Relaxed point defects in Ag2ZnSnTeS3 (Cm)

Each is one defect in a periodic cell, named by the atoms that it adds and removes. Nearby atoms may have rearranged, and its site needn't be the most stable one. Unless it was free, the lattice is the bulk crystal's, which may come from another functional.

Zn in place of one S atom (Ag12S17Sn6Te6Zn7, charge +1, atomic moments summing to 0.7 μB), loosely relaxed in r2SCAN+rVV10:
48
Lattice="8.1065 -3.8904 6.1826 -8.1125 3.8904 6.1962 -8.1095 -7.7809 0.0068" pbc="T T T"
S -6.056 -5.724 1.223
S -1.951 -1.832 1.494
Zn -6.504 -7.635 2.341
Zn -1.756 -3.799 2.682
Sn -6.145 -3.89 2.824
Sn -2.037 0.01 3.093
Sn -2.617 -7.197 3.217
S -8.13 -3.865 4.163
Te -3.848 -4.365 4.32
S -0.151 -3.902 4.31
S -4.094 -0.345 4.33
Te 4.249 -3.612 4.394
Te -7.811 -7.814 4.545
Te -0.214 -7.727 4.553
Te -11.979 -3.874 4.651
Te -8 -0.029 4.772
Ag -3.598 1.457 5.918
Ag -0.134 -9.986 6.146
Ag -8.085 -5.479 6.063
Ag -3.976 -2.214 6.101
Ag -11.983 -1.471 6.124
Ag 4.123 -6.007 6.207
Ag 0.091 -5.568 6.222
Ag -7.989 -2.466 6.226
Ag -0.074 -2.307 6.202
Ag -8.073 2.357 6.232
Ag 3.991 -2.222 6.667
Ag -4.122 -5.422 6.802
S -5.834 2.102 7.531
S -5.975 -2.245 7.619
S -10.005 -1.818 7.575
S -9.996 -5.877 7.659
S 2.11 -5.725 7.707
S -2.026 -1.967 7.725
S -1.972 -9.694 7.827
S -6.266 -5.851 7.819
S -1.913 -5.757 7.786
S 1.88 -2.03 7.82
Zn -11.993 -5.548 8.82
Zn -1.729 -0.015 8.911
Sn -6.262 -0.138 9.012
Zn -1.954 -7.701 9.061
Sn -6.084 -7.819 9.231
Zn -6.213 -3.923 9.179
Zn 2.069 -3.916 9.201
Sn -2.079 -3.827 9.294
S -8.141 -7.764 10.477
S -4.21 -3.693 10.479

P in place of one S atom (Ag12PS17Sn6Te6Zn6, charge +1), relaxed in r2SCAN+rVV10:
48
Lattice="8.1065 -3.8904 6.1826 -8.1125 3.8904 6.1962 -8.1095 -7.7809 0.0068" pbc="T T T"
S -5.96 -5.915 1.466
S -1.999 -1.98 1.568
Zn -5.958 -7.903 2.745
Zn -1.902 -3.973 2.851
Sn -6.114 -3.937 2.909
Sn -2.043 -0.014 3.03
P -4.123 -8.387 4.224
S -8.126 -3.861 4.243
S -0.031 -3.947 4.247
Te 4.176 -3.286 4.348
S -4.095 -0.05 4.313
Te -7.897 -7.792 4.55
Te 0.16 -7.768 4.547
Te -3.926 -4.096 4.579
Te -12.027 -3.834 4.608
Te -8.008 -0.033 4.598
Ag -4.183 -6.509 5.896
Ag -12.174 -1.426 6.023
Ag -8.33 2.317 6.05
Ag -7.845 -5.486 6.149
Ag 0.006 -2.273 6.14
Ag -4.029 -1.758 6.145
Ag -0.12 -5.559 6.249
Ag -4.041 1.66 6.205
Ag 0.039 -9.991 6.252
Ag -8.179 -2.29 6.252
Ag 4.071 -6.22 6.375
Ag -4.065 -9.202 6.584
S -9.979 -5.845 7.477
S -6.196 1.963 7.465
S -6.06 -1.961 7.647
S -5.916 -5.787 7.721
S -2.157 -5.839 7.665
S 2.001 -5.799 7.694
S -10.21 -1.985 7.69
S -1.999 -1.899 7.651
S -1.947 -9.713 7.77
S 1.947 -1.99 7.782
Zn -1.788 0.083 8.843
Sn -6.239 0.065 8.969
Zn -1.906 -7.724 9.055
Sn -10.131 -4.002 9.088
Sn -2.038 -3.867 9.105
Zn 2.139 -3.922 9.108
Zn -5.944 -3.843 9.057
Sn -6.128 -7.751 9.177
S -8.203 -7.67 10.422
S -4.065 -3.514 10.43

P in place of one S atom (Ag24PS35Sn12Te12Zn12, atomic moments summing to 0.6 μB), loosely relaxed in r2SCAN+rVV10:
96
Lattice="12.1673 0 -6.1995 -0.006 7.7809 12.3787 -0.006 -7.7809 12.3787" pbc="T T T"
Sn 10.093 0 -3.278
S 8.041 -0.001 -2.001
Te 4.182 0 -1.647
Ag 8.152 -1.593 -0.036
Ag 8.141 1.595 -0.037
S 6.145 -1.963 1.449
S 10.187 1.916 1.446
S 10.19 -1.915 1.451
S 6.143 1.956 1.457
Zn 2.14 0 2.79
Zn 10.277 0.003 2.812
Sn 10.11 -3.881 2.906
Sn 10.11 3.88 2.906
Sn 6.03 -0.007 2.951
S 8.071 -3.882 4.214
P 3.939 -0.003 4.246
S 12.154 -0.001 4.205
S 8.071 3.881 4.215
Te 0.123 0.002 4.53
Te 8.283 0.001 4.526
Te 4.191 -3.794 4.553
Te 4.19 3.794 4.556
Ag 12.123 -6.185 6.134
Ag 4.091 -1.474 6.135
Ag 4.083 1.472 6.133
Ag 12.126 6.185 6.133
Ag 8.106 -5.493 6.162
Ag 0.039 -2.271 6.171
Ag 8.101 -2.254 6.164
Ag 0.044 2.272 6.177
Ag 8.104 2.254 6.163
Ag 8.102 5.493 6.163
S 6.088 -5.857 7.636
S 10.144 -5.807 7.649
S 10.163 -1.966 7.644
S 10.16 1.967 7.648
S 10.145 5.808 7.646
S 6.087 5.853 7.639
S 2.082 -1.977 7.659
S 6.095 -1.924 7.659
S 6.096 1.92 7.656
S 2.083 1.979 7.663
Zn 2.151 -3.891 9.015
Zn 10.254 -3.886 8.997
Zn 6.202 -0.002 9.011
Zn 2.152 3.895 9.017
Zn 10.254 3.888 8.998
Sn 6.052 -3.898 9.105
Sn 2.02 0 9.102
Sn 10.106 0 9.102
Sn 6.052 3.892 9.105
S 4.017 -3.908 10.413
S 12.124 -3.9 10.396
S 8.068 -0.001 10.407
S 4.018 3.904 10.414
S 12.125 3.893 10.396
Te 0.139 -3.883 10.739
Te 8.251 -3.887 10.73
Te 0.139 3.883 10.739
Te 8.252 3.888 10.731
Te 4.207 -0.001 10.751
Ag 4.081 -5.502 12.388
Ag 4.051 -2.294 12.351
Ag 0.017 -1.598 12.37
Ag 8.082 -1.612 12.363
Ag 0.011 1.598 12.37
Ag 8.08 1.613 12.361
Ag 4.054 2.292 12.353
Ag 4.073 5.501 12.386
S 2.014 -5.862 13.799
S 10.144 -1.931 13.827
S 10.145 1.93 13.825
S 2.012 5.861 13.803
S 6.079 -1.984 13.864
S 2.061 -1.923 13.865
S 2.06 1.921 13.862
S 6.079 1.979 13.866
Zn 6.209 -3.926 15.191
Zn 2.144 -0.001 15.217
Zn 10.248 0 15.16
Zn 6.209 3.922 15.189
Sn 1.983 -3.918 15.281
Sn 6.057 -0.003 15.303
Sn 1.983 3.914 15.28
S 4.017 -0.002 16.613
S 12.116 0 16.553
Te 0.136 0 16.938
Te 8.259 0 16.919
Ag 4.052 -1.655 18.512
Ag 4.047 1.655 18.51
Ag -0.005 -2.295 18.553
Ag -0.001 2.294 18.555
S 2.049 -1.98 20.023
S 2.049 1.982 20.025
Zn 6.159 -0.001 21.362
Sn 1.996 0 21.465
